Relaxed point defects in TlKGeTe5 (I4/mcm)

Each is one defect in a periodic cell, named by the atoms that it adds and removes. Nearby atoms may have rearranged, and its site needn't be the most stable one. Unless it was free, the lattice is the bulk crystal's, which may come from another functional.

Te in place of one Tl atom (Ge6K6Te31Tl5, charge +1), relaxed in r2SCAN+rVV10:
48
Lattice="4.1862 4.1862 7.5363 -8.3724 8.3724 0 -12.5586 -4.1862 7.5363" pbc="T T T"
Te -5.682 1.536 2.191
Te -1.439 2.682 2.252
Te -11.02 6.983 2.284
Te -6.905 5.762 2.5
Te -8.468 8.386 2.697
Ge -4.239 0.092 3.843
Ge -4.13 8.303 3.803
Ge -8.5 4.171 3.911
Tl -4.156 4.17 3.884
Ge 0.061 4.155 3.882
Te -14.114 6.877 5.282
Te -11.142 1.425 5.416
Te -2.756 1.516 5.448
Te 1.523 2.636 5.398
Te -6.913 2.706 5.399
Te -5.665 6.897 5.398
Te -9.983 5.613 5.504
Te -1.432 5.608 5.478
K -8.458 8.333 7.27
Te -12.525 -0.105 7.547
K -16.699 -0.026 7.527
K -8.377 0.02 7.483
Te -4.25 0.027 7.539
Te -16.81 4.14 7.531
K -12.615 4.147 7.563
Te -8.452 4.131 7.573
K -4.231 4.244 7.597
Te 0.146 4.242 7.592
Te -4.164 8.454 7.601
Te -2.708 1.515 9.739
Te -15.275 2.653 9.671
Te -6.861 2.707 9.665
Te -9.897 5.673 9.74
Te -14.03 6.859 9.678
Te -5.719 6.991 9.7
Te -11.044 1.459 9.809
Te -18.269 5.616 9.819
Tl -8.279 -0.032 11.167
Tl -12.588 4.166 11.286
Ge -8.364 4.17 11.26
Tl -4.246 4.241 11.282
Ge -12.56 8.347 11.28
Tl -8.384 8.334 11.296
Te -9.878 2.636 12.756
Te -5.625 1.473 12.89
Te -15.189 5.569 12.917
Te -11.068 6.891 12.897
K -8.301 -0.027 14.516

Te in place of one Tl atom (Ge6K6Te31Tl5, charge +3), relaxed in r2SCAN+rVV10:
48
Lattice="4.1862 4.1862 7.5363 -8.3724 8.3724 0 -12.5586 -4.1862 7.5363" pbc="T T T"
Te -5.657 1.511 2.14
Te -1.483 2.641 2.122
Te -10.964 6.993 2.225
Te -6.954 5.894 2.39
Ge -4.263 -0.007 3.756
Tl -12.539 4.139 3.827
Ge -0.018 4.122 3.76
Ge -8.372 4.206 3.816
Tl -4.145 4.222 3.753
Te -8.778 8.414 3.776
Te 1.418 2.461 5.196
Te -2.614 1.349 5.341
Te -6.841 2.689 5.302
Te -14.09 6.842 5.284
Te -5.686 6.924 5.306
Te -11.171 1.389 5.404
Te -9.823 5.711 5.446
Te -1.464 5.541 5.454
Te -12.512 -0.187 7.508
K -8.404 -0.01 7.508
Te -16.756 4.218 7.511
Te 0.149 4.254 7.52
Te -4.196 8.449 7.536
K -12.599 4.158 7.57
K -4.246 4.256 7.576
Te -8.241 4.371 7.561
Te -12.441 8.24 7.55
K -8.302 8.36 7.629
Te -6.96 2.708 9.644
Te -14.038 6.973 9.623
Te -15.281 2.691 9.66
Te -18.281 5.63 9.672
Te -9.891 5.671 9.729
Te -5.652 6.992 9.695
Te -11.076 1.439 9.784
Te -2.659 1.521 9.776
Ge -16.732 4.186 11.246
Tl -8.341 -0.06 11.262
Ge -8.431 4.13 11.285
Tl -12.645 4.153 11.268
Tl -4.283 4.213 11.293
Ge -12.547 8.375 11.3
Te -9.935 2.591 12.788
Te -15.254 5.636 12.845
Te -11.036 6.852 12.802
Te -5.658 1.464 12.905
K -16.675 8.318 14.945
K -12.616 4.288 15.006

Te in place of one Tl atom (Ge6K6Te31Tl5, charge -1), loosely relaxed in r2SCAN+rVV10:
48
Lattice="4.1862 4.1862 7.5363 -8.3724 8.3724 0 -12.5586 -4.1862 7.5363" pbc="T T T"
Te -1.512 2.718 2.08
Te -6.914 5.567 2.104
Te -5.644 1.464 2.186
Te -10.765 7.169 2.367
Te -8.641 8.633 3.633
Ge -8.428 4.146 3.739
Tl -4.138 4.171 3.722
Ge -0.012 4.117 3.84
Ge -4.186 0.088 3.905
Te -5.826 6.87 5.051
Te -6.849 2.697 5.249
Te -11.061 1.546 5.337
Te 1.505 2.497 5.282
Te -14.099 6.868 5.314
Te -9.9 5.534 5.477
Te -1.486 5.58 5.539
Te -2.888 1.629 5.61
K -8.516 8.335 7.342
K -8.377 0.138 7.532
Te -8.451 4.016 7.537
Te -16.527 4.234 7.497
K -4.43 4.376 7.491
Te -4.309 8.261 7.455
Te -12.523 0.104 7.562
Te -4.411 0.099 7.597
K -20.739 4.243 7.552
K -12.597 4.18 7.561
Te 0.208 4.304 7.593
Te -18.056 5.725 9.561
Te -2.753 1.536 9.725
Te -15.169 2.618 9.682
Te -6.824 2.643 9.739
Te -9.868 5.603 9.672
Te -5.768 6.872 9.698
Te -14.048 6.838 9.809
Te -11.041 1.504 9.88
Ge -16.688 4.152 11.197
Tl -8.336 8.366 11.226
Tl -12.593 4.144 11.343
Ge -8.313 4.165 11.286
Tl -4.25 4.203 11.285
Ge -12.523 8.33 11.319
Tl -8.32 -0.073 11.352
Te -10.941 6.841 12.797
Te -9.822 2.673 12.862
Te -5.564 1.458 12.991
Te -15.28 5.549 12.954
K -12.519 4.23 15.019

Te in place of one Tl atom (Ge6K6Te31Tl5, charge +2, atomic moments summing to 0.6 μB), relaxed in r2SCAN+rVV10:
48
Lattice="4.1862 4.1862 7.5363 -8.3724 8.3724 0 -12.5586 -4.1862 7.5363" pbc="T T T"
Te -1.636 2.887 1.976
Te -5.601 1.453 2.078
Te -10.904 6.922 2.274
Te -6.986 5.952 2.524
Ge -4.216 -0.051 3.729
Ge -0.094 4.151 3.701
Tl -4.177 4.273 3.768
Te -8.763 8.401 3.794
Ge -8.387 4.157 3.875
Te 1.335 2.406 5.064
Te -2.586 1.381 5.238
Te -11.052 1.456 5.324
Te -6.787 2.612 5.258
Te -14.057 6.811 5.26
Te -5.605 6.974 5.405
Te -1.463 5.543 5.5
Te -9.967 5.43 5.558
K -12.57 -4.105 7.524
Te -12.619 0.067 7.495
K -8.418 0.068 7.516
Te -16.709 4.222 7.519
Te 0.138 4.184 7.496
Te -12.443 8.241 7.53
K -8.403 8.183 7.518
K -12.714 4.071 7.566
Te -8.357 4.082 7.587
K -4.281 4.165 7.567
Te -4.142 8.512 7.584
Te -18.211 5.654 9.625
Te -14.014 6.992 9.613
Te -5.576 6.97 9.625
Te -2.645 1.505 9.749
Te -6.848 2.641 9.746
Te -9.861 5.548 9.677
Te -11.099 1.509 9.817
Te -15.282 2.703 9.757
Tl -8.374 -0.011 11.289
Ge -8.336 4.129 11.301
Tl -12.645 4.19 11.305
Tl -4.218 4.188 11.287
Ge -16.698 4.257 11.294
Tl -8.332 8.272 11.255
Ge -12.509 8.374 11.306
Te -9.908 2.688 12.848
Te -15.246 5.782 12.834
Te -10.99 6.83 12.761
Te -5.619 1.453 12.953
K -12.738 4.427 15.024

Te in place of one Ge atom (Ge5K6Te31Tl6, charge +2), loosely relaxed in r2SCAN+rVV10:
48
Lattice="4.1862 4.1862 7.5363 -8.3724 8.3724 0 -12.5586 -4.1862 7.5363" pbc="T T T"
Te -1.811 2.467 1.766
Te -11.2 6.942 2.095
Te -6.778 5.616 2.318
Te -5.693 1.496 2.451
Tl -8.509 8.35 3.699
Ge -8.344 4.081 3.784
Ge -4.144 -0.048 3.925
Te -0.199 4.071 3.927
Tl -4 4.154 3.86
Te -5.775 6.8 5.143
Te -6.803 2.543 5.26
Te 1.706 2.528 5.267
Te -9.837 5.588 5.336
Te -11.112 1.425 5.399
Te -14.046 6.786 5.365
Te -2.59 1.395 5.482
Te -1.971 6.169 6.252
Te -3.938 8.045 7.414
Te -12.631 -0.034 7.505
K -8.391 0.027 7.52
K -16.653 0.44 7.505
K -20.854 4.187 7.519
Te -16.691 4.236 7.513
K -12.595 4.165 7.529
K -8.372 8.256 7.536
K -4.323 3.876 7.612
Te -8.311 4.283 7.555
Te -12.512 8.267 7.601
Te 0.265 4.778 7.824
Te -18.262 5.641 9.6
Te -5.588 6.859 9.62
Te -15.213 2.732 9.732
Te -6.957 2.695 9.696
Te -9.914 5.608 9.7
Te -14.073 6.893 9.678
Te -11.166 1.538 9.85
Te -2.672 1.471 9.797
Tl -8.41 0.042 11.236
Ge -16.801 4.173 11.205
Tl -4.295 4.09 11.338
Ge -8.398 4.166 11.31
Ge -12.577 8.327 11.293
Tl -8.333 8.331 11.276
Tl -12.777 4.162 11.439
Te -10.972 6.81 12.68
Te -5.675 1.402 12.946
Te -9.908 2.683 12.86
Te -15.517 5.761 12.865

Te in place of one Ge atom (Ge5K6Te31Tl6, charge -2), loosely relaxed in r2SCAN+rVV10:
48
Lattice="4.1862 4.1862 7.5363 -8.3724 8.3724 0 -12.5586 -4.1862 7.5363" pbc="T T T"
Te -1.633 2.515 1.602
Te -11.147 6.834 2.246
Te -5.689 1.386 2.28
Te -6.881 5.703 2.292
Tl -8.496 8.455 3.716
Tl -8.395 -0.025 3.821
Tl -4.088 4.117 3.757
Tl -12.566 4.154 3.834
Ge -8.378 4.175 3.821
Ge -4.236 -0.106 3.938
Te -0.57 3.785 4.087
Te -5.709 6.869 5.242
Te -10.972 1.516 5.305
Te -2.693 1.505 5.425
Te -6.812 2.713 5.359
Te -9.831 5.682 5.442
Te 1.613 2.588 5.495
Te -14.176 6.742 5.49
Te -1.613 5.934 5.852
Te -16.791 4.133 7.529
Te -4.262 8.41 7.527
K -4.167 12.431 7.474
Te -12.471 0.105 7.572
K -8.447 0.097 7.556
K -16.817 0.181 7.562
K -12.429 4.106 7.595
K -4.179 4.24 7.596
Te -8.23 4.319 7.555
Te -12.611 8.349 7.604
K -8.358 8.431 7.565
Te -0.071 4.14 7.68
Te -10.95 1.602 9.611
Te -6.764 2.752 9.621
Te -15.228 2.687 9.655
Te -18.284 5.65 9.658
Te -9.813 5.72 9.676
Te -14.074 6.795 9.686
Te -5.666 6.926 9.707
Te -2.756 1.426 9.836
Tl -8.487 0.044 11.19
Ge -16.742 4.179 11.226
Ge -8.274 4.214 11.242
Tl -12.556 3.969 11.34
Ge -12.633 8.259 11.35
Te -9.783 2.72 12.742
Te -15.299 5.668 12.817
Te -5.751 1.384 12.948
Te -11.08 6.793 12.887

Te in place of one Ge atom (Ge5K6Te31Tl6, charge -1, atomic moments summing to 0.6 μB), loosely relaxed in r2SCAN+rVV10:
48
Lattice="4.1862 4.1862 7.5363 -8.3724 8.3724 0 -12.5586 -4.1862 7.5363" pbc="T T T"
Te -1.663 2.473 1.608
Te -11.13 6.851 2.222
Te -5.684 1.418 2.26
Te -6.877 5.701 2.294
Tl -8.479 8.44 3.719
Tl -8.409 -0.01 3.797
Tl -12.543 4.144 3.82
Tl -4.079 4.139 3.763
Ge -8.375 4.179 3.824
Ge -4.186 -0.044 3.875
Te -0.442 3.878 4.002
Te -5.716 6.864 5.239
Te -11.006 1.479 5.317
Te -2.678 1.495 5.424
Te -6.821 2.706 5.356
Te -9.843 5.672 5.437
Te -14.098 6.82 5.419
Te 1.606 2.58 5.522
Te -1.621 5.931 5.832
Te -12.552 0.024 7.533
Te -16.755 4.173 7.535
Te -4.273 8.417 7.529
K -4.153 12.411 7.486
K -8.445 0.062 7.552
K -16.818 0.183 7.577
K -12.472 4.107 7.576
K -4.211 4.216 7.577
Te -8.28 4.264 7.552
Te -12.597 8.362 7.621
K -8.393 8.388 7.562
Te -0.097 4.14 7.663
Te -6.811 2.714 9.637
Te -11.039 1.526 9.697
Te -15.224 2.698 9.659
Te -18.264 5.654 9.674
Te -9.835 5.677 9.69
Te -14.046 6.853 9.686
Te -5.657 6.943 9.691
Te -2.718 1.463 9.857
Tl -8.434 0.001 11.245
Ge -16.737 4.174 11.238
Ge -8.304 4.179 11.257
Tl -12.583 4.044 11.361
Ge -12.603 8.303 11.363
Te -9.821 2.695 12.781
Te -15.287 5.655 12.83
Te -11.066 6.822 12.895
Te -5.729 1.412 12.957
